Relaxed surfaces of HfAlB4 (P6/mmm)

Miller indices refer to the conventional cell with roughly a = 3.1 Å, c = 6.8 Å. A slab's termination, or an adsorbate's site, needn't be the most stable one. Unless it was free, the lattice is the bulk crystal's, which may come from another functional.

A (0001) slab (4 Al, 16 B and 4 Hf atoms), relaxed in r2SCAN:
24
Lattice="3.0416 0 0 0 5.2683 0 0 0 28.7861" pbc="T T F"
Al 0 0 7.793
B 0 1.752 9.19
B 0 3.516 9.19
B 1.521 0.881 9.254
B 1.521 4.387 9.254
Hf 1.521 2.634 10.898
Hf 0 0 10.973
B 1.521 0.882 12.793
B 0 1.76 12.778
B 0 3.508 12.778
B 1.521 4.386 12.793
Al 0 0 14.404
Al 1.521 2.634 14.382
B 1.521 0.874 16.008
B 0 1.752 15.993
B 0 3.516 15.993
B 1.521 4.394 16.008
Hf 1.521 2.634 17.814
Hf 0 0 17.888
B 0 1.753 19.532
B 0 3.515 19.532
B 1.521 0.882 19.596
B 1.521 4.386 19.596
Al 1.521 2.634 20.993

A (0001) slab (2 Al, 8 B and 2 Hf atoms), relaxed in r2SCAN with the first 6 atoms held:
12
Lattice="3.0416 0 0 -1.5208 2.6341 0 0 0 27.1693" pbc="T T F"
Hf 0 0 10.947
B 1.521 0.878 12.776
B 0 1.756 12.776
Al 0 0 14.393
B 1.521 0.878 16.01
B 0 1.756 16.01
Al 0 0 7.487
B 1.521 0.878 9.143
B 0 1.756 9.143
Hf 0 0 17.876
B 1.521 0.878 19.489
B 0 1.756 19.489
